Relaxed structures from a DFT study of B on Mg's site in MgO (Fm-3m)

They can include metastable forms and reference structures, such as a clean host or a free molecule. Learned potentials proposed many of the starting structures, and made any amorphous part.

A periodic cell (BMg79O80, charge -1), relaxed in DD-r2SCAN (33.3% exact exchange):
160
Lattice="4.1658 8.3316 -8.3316 8.3316 8.3316 4.1658 8.3316 -8.3316 4.1658" pbc="T T T"
Mg 4.155 6.229 -6.259
O 8.334 4.175 -6.242
O 6.245 6.255 -6.239
Mg 8.332 6.255 -6.245
Mg 6.234 8.329 -6.245
O 8.316 8.336 -6.24
Mg 8.329 10.414 -6.246
O 8.325 2.083 -4.187
Mg 10.406 2.083 -4.236
Mg 4.178 4.147 -4.162
O 6.261 4.16 -4.159
Mg 8.348 4.156 -4.154
O 10.421 4.192 -4.195
O 4.192 6.191 -4.164
Mg 6.257 6.229 -4.158
O 8.325 6.256 -4.163
Mg 10.416 6.254 -4.167
O 6.215 8.345 -4.162
Mg 8.333 8.327 -4.167
O 10.412 8.338 -4.175
O 8.319 10.414 -4.162
Mg 10.426 10.414 -4.183
O 10.412 12.491 -4.175
O 12.482 10.414 -4.142
O 10.445 2.083 -2.311
Mg 12.461 2.083 -2.208
Mg 6.264 0.016 -2.066
O 8.347 0 -2.08
O 12.498 0.001 -2.078
O 2.086 2.083 -2.09
Mg 4.169 2.083 -2.085
O 6.23 2.083 -2.097
O 14.545 2.083 -2.064
Mg 6.264 4.149 -2.066
O 4.162 4.155 -2.078
O 8.347 4.166 -2.08
O 12.498 4.165 -2.078
Mg 14.566 4.168 -2.08
O 16.647 4.161 -2.075
O 6.247 6.246 -2.085
Mg 8.342 6.242 -2.072
O 14.577 6.242 -2.074
Mg 16.664 6.242 -2.079
O 10.417 6.285 -2.106
Mg 12.487 6.268 -2.093
O 8.319 8.342 -2.09
Mg 10.415 8.342 -2.098
O 12.498 8.341 -2.081
Mg 14.583 8.325 -2.071
O 16.666 8.322 -2.076
Mg 8.327 10.414 -2.084
O 10.404 10.414 -2.086
Mg 12.492 10.414 -2.079
O 14.579 10.414 -2.063
Mg 16.663 10.414 -2.071
Mg 10.414 12.487 -2.098
O 12.498 12.488 -2.081
Mg 14.583 12.504 -2.071
Mg 10.42 0.041 -2.038
Mg 8.411 2.083 -2.014
Mg 10.42 4.125 -2.039
Mg 10.401 -2.16 -0.001
Mg 6.258 -2.067 -0.001
O 8.315 -2.112 -0.003
O 10.442 -0.235 0
Mg 12.461 -0.131 0.001
O 2.077 0.006 0.009
Mg 4.163 -0.002 0.006
O 6.225 -0.015 0.001
Mg 8.409 0.068 0
Mg 2.085 2.083 -0.009
O 4.146 2.083 0.008
Mg 6.22 2.083 0.001
O 8.157 2.083 0
B 11.084 2.083 0.001
O 12.422 2.083 0.001
Mg 14.617 2.083 0.003
Mg 8.409 4.098 0
Mg 4.163 4.168 0.006
O 6.225 4.18 0.001
O 14.547 4.152 0.003
Mg 16.665 4.17 -0.001
Mg 12.461 4.297 0.001
O 10.442 4.4 0
Mg 6.258 6.233 -0.001
O 16.657 6.241 0.002
Mg 18.748 6.243 -0.002
O 8.315 6.277 -0.003
Mg 10.401 6.325 -0.001
O 12.524 6.306 0.002
Mg 14.589 6.268 0.007
Mg 8.318 8.334 -0.005
O 14.592 8.337 0.006
Mg 16.68 8.341 0.012
O 18.752 8.305 -0.029
O 10.41 8.357 -0.004
Mg 12.51 8.35 0.004
Mg 10.413 10.414 -0.004
O 12.496 10.414 -0.003
Mg 14.6 10.414 0.016
O 10.41 12.472 -0.004
Mg 10.419 0.043 2.038
Mg 8.41 2.083 2.013
Mg 10.419 4.123 2.038
O 8.331 -4.167 2.073
Mg 10.412 -4.173 2.09
Mg 6.248 -4.149 2.077
O 6.249 -2.071 2.08
Mg 8.342 -2.071 2.069
O 10.419 -2.116 2.104
Mg 12.489 -2.104 2.095
Mg 6.263 0.015 2.069
O 8.346 0.003 2.079
O 12.499 0.001 2.08
Mg 14.567 -0.006 2.084
O 6.223 2.083 2.098
O 14.545 2.083 2.071
Mg 6.263 4.15 2.069
O 8.346 4.163 2.079
O 12.499 4.165 2.08
Mg 14.567 4.172 2.084
O 16.651 4.155 2.076
O 6.249 6.237 2.08
Mg 8.342 6.236 2.069
O 18.749 6.212 2.06
O 10.419 6.282 2.104
Mg 12.489 6.269 2.095
O 14.579 6.251 2.081
Mg 16.673 6.255 2.094
O 8.331 8.333 2.073
Mg 10.412 8.339 2.09
O 12.494 8.342 2.088
Mg 12.459 2.083 2.21
O 10.442 2.083 2.314
O 8.359 -6.249 4.114
Mg 8.32 -4.152 4.151
O 10.408 -4.172 4.174
O 8.333 -2.077 4.162
Mg 10.41 -2.079 4.164
O 12.495 -2.086 4.171
Mg 8.344 0.014 4.154
O 10.419 -0.022 4.198
Mg 12.485 -0.014 4.181
O 14.57 0.001 4.162
Mg 10.4 2.083 4.239
O 12.52 2.083 4.219
Mg 14.577 2.083 4.177
O 16.652 2.083 4.157
Mg 8.344 4.152 4.154
O 10.419 4.187 4.198
Mg 12.485 4.179 4.181
O 14.57 4.164 4.163
Mg 16.649 4.163 4.161
O 8.333 6.243 4.162
Mg 10.41 6.245 4.164
O 12.495 6.252 4.171
Mg 8.32 8.317 4.151
Mg 14.58 -0.017 6.243
O 14.587 2.083 6.235
Mg 16.668 2.083 6.236

A periodic cell (BMg79O80, charge +1), relaxed in r2SCAN:
160
Lattice="4.2038 8.4076 -8.4076 8.4076 8.4076 4.2038 8.4076 -8.4076 4.2038" pbc="T T T"
Mg 4.126 6.305 -6.261
O 6.258 6.31 -6.348
Mg 6.309 8.405 -6.293
Mg 8.411 10.508 -6.291
O 12.292 14.793 -4.284
O 8.445 2.062 -4.211
O 12.588 2.102 -4.207
Mg 10.506 2.208 -4.203
O 2.103 4.19 -4.18
Mg 4.191 4.202 -4.203
O 6.305 4.198 -4.212
Mg 8.394 4.212 -4.21
O 10.502 4.223 -4.204
O 4.213 6.305 -4.183
Mg 6.292 6.303 -4.213
O 8.393 6.304 -4.215
Mg 10.508 6.313 -4.207
O 12.608 6.305 -4.201
O 6.295 8.402 -4.211
Mg 8.401 8.407 -4.207
O 10.503 8.395 -4.203
Mg 12.61 8.401 -4.201
O 8.39 10.491 -4.207
Mg 10.495 10.475 -4.19
O 10.509 12.478 -4.203
Mg 12.535 12.562 -4.204
Mg 10.499 12.66 -2.151
Mg 10.509 -0.076 -2.055
O 8.431 -0.006 -2.125
O 12.603 -0.006 -2.129
O 2.102 2.099 -2.087
Mg 4.211 2.107 -2.1
O 6.314 2.105 -2.099
Mg 8.413 2.08 -2.11
O 10.512 2.06 -2.143
Mg 12.606 2.106 -2.087
O 14.708 2.098 -2.113
O 4.215 4.207 -2.084
Mg 6.306 4.193 -2.113
O 8.406 4.197 -2.107
Mg 10.505 4.209 -2.098
O 12.597 4.197 -2.103
Mg 14.712 4.205 -2.085
O 6.309 6.302 -2.118
Mg 8.411 6.306 -2.123
O 10.499 6.303 -2.1
Mg 12.607 6.306 -2.104
O 14.691 6.307 -2.109
O 8.4 8.401 -2.101
Mg 10.508 8.409 -2.102
O 12.604 8.404 -2.099
Mg 14.695 8.408 -2.1
Mg 8.415 10.52 -2.114
O 10.506 10.492 -2.086
Mg 12.595 10.509 -2.101
O 14.71 10.513 -2.103
Mg 16.796 10.517 -2.098
O 12.603 12.632 -2.124
Mg 14.689 12.617 -2.111
O 16.806 12.613 -2.105
Mg 16.77 6.306 -2.025
B 19.441 6.83 -0.524
Mg 6.306 6.303 -0.102
O 18.997 8.089 -0.081
Mg 6.323 -2.103 -0.009
O 8.398 -2.103 0.02
Mg 10.495 -2.117 0.034
O 2.1 -0.021 -0.004
Mg 4.227 0.008 0.002
O 6.313 0 -0.006
Mg 8.409 -0.016 0.002
O 10.513 0.008 0.024
Mg 12.608 -0.002 0.013
Mg 0.101 0.103 0.018
Mg 2.131 2.129 0.006
O 4.211 2.106 0.007
Mg 6.312 2.098 0.006
O 8.412 2.099 -0.004
Mg 10.506 2.089 0.003
O 12.601 2.094 -0.002
Mg 14.719 2.11 0
Mg 4.218 4.213 0.023
O 6.317 4.243 0.043
Mg 8.403 4.183 -0.006
O 10.499 4.201 -0.001
Mg 12.608 4.195 0.004
O 14.692 4.188 -0.002
Mg 16.865 4.252 0.01
O 8.386 6.307 0.002
Mg 10.529 6.304 -0.021
O 12.596 6.302 0.005
Mg 14.682 6.291 0.013
O 16.684 6.305 0
Mg 16.767 8.333 -0.001
Mg 8.42 8.424 -0.02
O 10.503 8.399 0.009
Mg 12.609 8.414 0
O 14.692 8.42 -0.002
Mg 10.51 10.523 -0.009
O 12.609 10.515 0.003
Mg 14.707 10.503 -0.002
Mg 8.507 6.286 2.001
Mg 6.308 -4.183 2.091
O 8.406 -4.205 2.112
Mg 10.516 -4.203 2.11
Mg 4.212 -2.101 2.104
O 6.301 -2.102 2.104
Mg 8.406 -2.101 2.107
O 10.52 -2.105 2.126
Mg 12.608 -2.105 2.101
O 4.197 -0.008 2.095
Mg 6.309 -0.007 2.1
O 8.411 -0.006 2.107
Mg 10.508 -0.002 2.112
O 12.616 -0.004 2.115
Mg 14.713 0.01 2.083
O 6.31 2.079 2.091
Mg 8.407 2.082 2.105
O 10.507 2.105 2.111
Mg 12.609 2.101 2.103
O 14.708 2.098 2.105
O 4.226 4.224 2.11
O 8.402 4.226 2.108
Mg 10.511 4.186 2.108
O 12.601 4.202 2.11
Mg 14.723 4.212 2.092
O 16.812 4.2 2.104
O 10.505 6.308 2.125
Mg 12.628 6.304 2.1
O 14.699 6.305 2.113
Mg 16.865 6.295 2.052
O 8.401 8.403 2.109
Mg 10.529 8.423 2.091
O 12.609 8.409 2.107
Mg 14.717 8.397 2.101
Mg 6.307 4.154 2.178
O 18.916 6.304 2.234
O 6.386 6.386 2.421
Mg 8.416 -4.183 4.208
O 10.516 -4.202 4.215
Mg 10.511 -2.102 4.217
O 10.517 -0.005 4.213
Mg 12.597 -0.003 4.204
O 14.717 -0.021 4.208
O 8.417 2.079 4.204
Mg 10.498 2.1 4.208
O 12.611 2.103 4.213
Mg 14.715 2.128 4.178
O 16.806 2.099 4.21
O 10.465 4.244 4.2
Mg 12.62 4.199 4.203
O 14.713 4.199 4.208
Mg 16.826 4.215 4.195
Mg 10.612 6.304 4.207
O 12.626 6.304 4.207
O 12.658 -2.097 4.253
Mg 14.694 0.104 6.206
O 12.635 -0.004 6.314
O 14.715 2.103 6.329
Mg 16.83 2.125 6.293

A periodic cell (BMg79O80, net moment 1 μB), relaxed in r2SCAN:
160
Lattice="4.2038 8.4076 -8.4076 8.4076 8.4076 4.2038 8.4076 -8.4076 4.2038" pbc="T T T"
O 8.413 4.203 -6.29
Mg 4.2 6.293 -6.3
O 6.303 6.31 -6.297
Mg 8.405 6.306 -6.304
Mg 6.299 8.398 -6.3
O 8.394 8.406 -6.3
O 8.449 2.109 -4.158
Mg 10.521 2.11 -4.248
Mg 4.207 4.197 -4.201
O 6.314 4.2 -4.196
Mg 8.402 4.204 -4.196
O 10.516 4.201 -4.204
O 4.219 6.279 -4.204
Mg 6.293 6.309 -4.2
O 8.403 6.311 -4.197
Mg 10.512 6.328 -4.223
O 6.265 8.443 -4.208
Mg 8.407 8.409 -4.205
O 10.506 8.406 -4.203
O 8.404 10.51 -4.201
Mg 10.521 10.508 -4.214
O 12.595 10.509 -4.176
O 10.513 12.61 -4.211
Mg 12.608 16.802 -4.202
Mg 12.678 2.116 -2.169
Mg 10.523 4.275 -2.169
Mg 6.308 0.005 -2.084
O 8.429 0.02 -2.092
O 12.609 0.016 -2.1
O 2.094 2.097 -2.104
Mg 4.198 2.1 -2.107
O 6.278 2.103 -2.115
O 14.712 2.107 -2.094
O 4.198 4.2 -2.102
Mg 6.295 4.202 -2.097
O 8.425 4.205 -2.097
O 12.637 4.234 -2.128
Mg 14.73 4.225 -2.117
O 16.812 4.21 -2.1
O 6.302 6.312 -2.103
Mg 8.395 6.307 -2.099
O 10.513 6.312 -2.095
Mg 12.629 6.328 -2.119
O 14.723 6.312 -2.092
O 8.397 8.409 -2.105
Mg 10.51 8.42 -2.112
O 12.612 8.409 -2.093
Mg 14.723 8.408 -2.091
O 16.83 8.413 -2.082
Mg 8.405 10.51 -2.104
O 10.5 10.507 -2.099
Mg 12.607 10.509 -2.095
O 14.725 10.508 -2.072
Mg 16.823 10.51 -2.092
Mg 10.51 12.603 -2.108
O 12.613 12.604 -2.096
Mg 14.713 12.614 -2.09
Mg 10.516 -0.017 -2.017
Mg 8.394 2.108 -2.016
O 10.613 2.207 -1.886
B 10.905 2.5 -0.397
O 12.394 2.207 -0.104
O 10.612 3.989 -0.104
Mg 10.498 -2.153 0.01
Mg 6.311 -2.094 0
O 8.386 -2.128 -0.003
O 10.509 -0.19 -0.001
O 2.093 -0.007 -0.004
Mg 4.197 -0.012 0.003
O 6.275 -0.02 -0.001
Mg 12.526 -0.016 -0.005
Mg 8.469 0.062 0.007
Mg 2.113 2.101 -0.014
O 4.184 2.099 0.001
Mg 6.255 2.091 0.01
O 8.216 2.103 0
Mg 14.758 2.11 -0.005
Mg 8.391 4.121 -0.006
Mg 4.2 4.215 -0.003
O 6.279 4.224 -0.002
O 14.716 4.199 -0.006
Mg 16.829 4.211 0.001
Mg 12.679 4.274 -0.014
Mg 6.304 6.3 -0.003
O 8.439 6.271 -0.008
O 12.604 6.311 -0.006
Mg 14.735 6.325 0.006
O 16.823 6.312 0.007
Mg 18.924 6.304 0.009
Mg 10.515 6.355 -0.009
Mg 8.399 8.407 -0.006
O 10.503 8.412 -0.003
Mg 12.618 8.418 0.003
O 14.722 8.41 0.012
Mg 16.833 8.419 0.026
O 18.929 8.441 0.04
Mg 10.504 10.51 -0.004
O 12.605 10.506 0.001
Mg 14.72 10.509 0.018
O 10.503 12.593 0
Mg 10.502 0.063 2.04
Mg 8.469 2.095 2.04
Mg 6.307 -4.195 2.093
O 8.404 -4.209 2.101
Mg 10.509 -4.204 2.103
O 6.301 -2.102 2.105
Mg 8.418 -2.087 2.087
O 10.509 -2.124 2.119
Mg 12.595 -2.097 2.097
Mg 6.313 0.012 2.09
O 8.407 0.003 2.1
O 12.603 0.022 2.082
Mg 14.689 0.009 2.092
Mg 4.208 2.102 2.104
O 6.279 2.102 2.118
Mg 12.526 2.108 2.117
O 14.671 2.107 2.068
Mg 10.514 4.119 2.117
Mg 6.31 4.192 2.097
O 8.428 4.197 2.081
O 12.607 4.202 2.083
Mg 14.709 4.203 2.108
O 16.807 4.195 2.097
O 6.315 6.31 2.106
Mg 8.415 6.283 2.093
O 10.512 6.267 2.066
Mg 12.607 6.302 2.109
O 14.711 6.305 2.094
Mg 16.822 6.308 2.118
O 18.921 6.277 2.086
O 8.408 8.4 2.098
Mg 10.505 8.403 2.101
O 12.598 8.4 2.099
O 10.509 2.103 2.294
O 8.403 -6.302 4.201
Mg 8.424 -4.181 4.186
O 10.513 -4.206 4.203
O 8.404 -2.093 4.199
Mg 10.513 -2.083 4.192
O 12.612 -2.091 4.204
Mg 8.421 0.016 4.192
O 10.513 -0.014 4.235
Mg 12.599 0.006 4.203
O 14.714 -0.004 4.198
O 12.628 2.103 4.234
Mg 14.698 2.1 4.197
O 16.801 2.097 4.196
Mg 8.413 4.186 4.203
O 10.512 4.217 4.234
Mg 12.605 4.199 4.213
O 14.703 4.198 4.2
Mg 16.805 4.201 4.201
O 8.411 6.302 4.2
Mg 10.506 6.29 4.204
O 12.602 6.297 4.202
Mg 10.501 2.091 4.258
Mg 12.62 -2.094 6.308
Mg 14.716 -0.004 6.304
O 14.721 2.101 6.307
Mg 16.816 2.101 6.294

A periodic cell (BMg79O80, charge -1), relaxed in r2SCAN:
160
Lattice="4.2038 8.4076 -8.4076 8.4076 8.4076 4.2038 8.4076 -8.4076 4.2038" pbc="T T T"
O 8.41 4.213 -6.299
Mg 4.193 6.286 -6.316
O 6.302 6.312 -6.297
Mg 8.408 6.312 -6.302
Mg 6.291 8.405 -6.302
O 8.392 8.412 -6.298
Mg 8.406 10.509 -6.303
Mg 10.5 2.102 -4.273
O 8.401 2.102 -4.226
Mg 4.216 4.186 -4.2
O 6.317 4.198 -4.198
Mg 8.424 4.194 -4.192
O 10.516 4.229 -4.232
O 4.23 6.249 -4.202
Mg 6.314 6.287 -4.196
O 8.401 6.312 -4.201
Mg 10.511 6.31 -4.205
O 6.273 8.42 -4.2
Mg 8.409 8.403 -4.205
O 10.508 8.414 -4.213
O 8.396 10.509 -4.2
Mg 10.521 10.509 -4.221
O 12.596 10.509 -4.18
O 10.508 12.605 -4.213
O 10.536 2.102 -2.329
Mg 12.574 2.102 -2.225
Mg 6.321 0.016 -2.085
O 8.422 0 -2.098
Mg 10.515 0.044 -2.055
O 12.611 0.001 -2.097
O 2.104 2.102 -2.109
Mg 4.207 2.102 -2.104
O 6.287 2.102 -2.116
O 14.679 2.102 -2.084
O 4.2 4.193 -2.097
Mg 6.321 4.187 -2.085
O 8.422 4.203 -2.098
Mg 10.515 4.16 -2.055
O 12.612 4.203 -2.097
Mg 14.699 4.206 -2.098
O 16.799 4.199 -2.094
O 6.304 6.303 -2.103
Mg 8.418 6.298 -2.091
O 10.512 6.342 -2.124
Mg 12.601 6.325 -2.112
O 14.709 6.299 -2.093
Mg 16.816 6.299 -2.098
O 8.395 8.418 -2.109
Mg 10.509 8.418 -2.117
O 12.612 8.417 -2.1
Mg 14.716 8.4 -2.09
O 16.817 8.398 -2.096
Mg 8.404 10.509 -2.102
O 10.499 10.509 -2.104
Mg 12.606 10.509 -2.098
O 14.712 10.509 -2.082
Mg 16.815 10.509 -2.091
Mg 10.509 12.601 -2.117
O 12.612 12.602 -2.1
Mg 14.716 12.618 -2.09
Mg 8.485 2.102 -2.032
Mg 10.496 -2.179 -0.001
Mg 6.314 -2.086 -0.001
O 8.391 -2.131 -0.003
O 10.534 -0.233 0
Mg 12.574 -0.129 0.001
O 2.096 0.006 0.009
Mg 4.201 -0.002 0.006
O 6.282 -0.014 0.001
Mg 8.483 0.068 0
Mg 2.103 2.102 -0.008
O 4.185 2.102 0.008
Mg 6.279 2.102 0.001
O 8.237 2.102 0
B 11.201 2.102 0.001
O 12.556 2.102 0.001
Mg 14.752 2.102 0.003
Mg 8.483 4.135 0
Mg 4.201 4.206 0.006
O 6.283 4.218 0.001
O 14.681 4.192 0.004
Mg 16.817 4.208 -0.001
Mg 12.574 4.333 0.001
O 10.534 4.436 0
Mg 6.314 6.29 -0.001
O 8.391 6.334 -0.003
Mg 14.722 6.324 0.007
O 16.809 6.299 0.003
Mg 18.919 6.301 -0.001
Mg 10.496 6.382 -0.001
O 12.637 6.362 0.002
Mg 8.393 8.41 -0.004
O 10.505 8.432 -0.004
Mg 12.624 8.426 0.004
O 14.725 8.413 0.006
Mg 16.832 8.417 0.012
O 18.923 8.382 -0.028
Mg 10.508 10.509 -0.004
O 12.61 10.509 -0.003
Mg 14.733 10.509 0.016
O 10.505 12.586 -0.004
Mg 8.484 2.102 2.032
Mg 6.305 -4.187 2.096
O 8.407 -4.205 2.092
Mg 10.507 -4.211 2.11
O 6.306 -2.09 2.099
Mg 8.418 -2.089 2.088
O 10.514 -2.135 2.122
Mg 12.603 -2.122 2.114
Mg 6.319 0.015 2.088
O 8.422 0.003 2.098
Mg 10.514 0.046 2.054
O 12.612 0.001 2.099
Mg 14.7 -0.006 2.103
O 6.28 2.102 2.117
O 14.679 2.102 2.092
Mg 6.319 4.189 2.088
O 8.422 4.2 2.098
Mg 10.515 4.158 2.054
O 12.612 4.203 2.099
Mg 14.7 4.209 2.103
O 16.803 4.193 2.095
O 6.306 6.294 2.099
Mg 8.418 6.293 2.088
O 10.514 6.338 2.122
Mg 12.603 6.326 2.114
O 14.712 6.308 2.1
Mg 16.825 6.313 2.113
O 18.92 6.269 2.08
O 8.407 8.409 2.092
Mg 10.507 8.414 2.11
O 12.608 8.418 2.107
Mg 12.572 2.102 2.227
O 10.534 2.102 2.332
O 8.434 -6.306 4.154
Mg 8.396 -4.19 4.189
O 10.503 -4.21 4.212
O 8.409 -2.096 4.2
Mg 10.505 -2.098 4.202
O 12.609 -2.105 4.209
Mg 8.42 0.014 4.192
O 10.514 -0.021 4.235
Mg 12.599 -0.014 4.219
O 14.703 0.001 4.201
Mg 14.709 2.102 4.215
O 16.804 2.102 4.196
Mg 8.42 4.19 4.192
O 10.514 4.225 4.235
Mg 12.599 4.217 4.219
O 14.703 4.202 4.201
Mg 16.801 4.201 4.199
O 8.409 6.3 4.2
Mg 10.505 6.301 4.202
O 12.609 6.309 4.209
Mg 8.396 8.393 4.189
Mg 10.495 2.102 4.277
O 12.633 2.102 4.256
Mg 14.712 -0.017 6.3
O 14.72 2.102 6.293
Mg 16.82 2.102 6.293
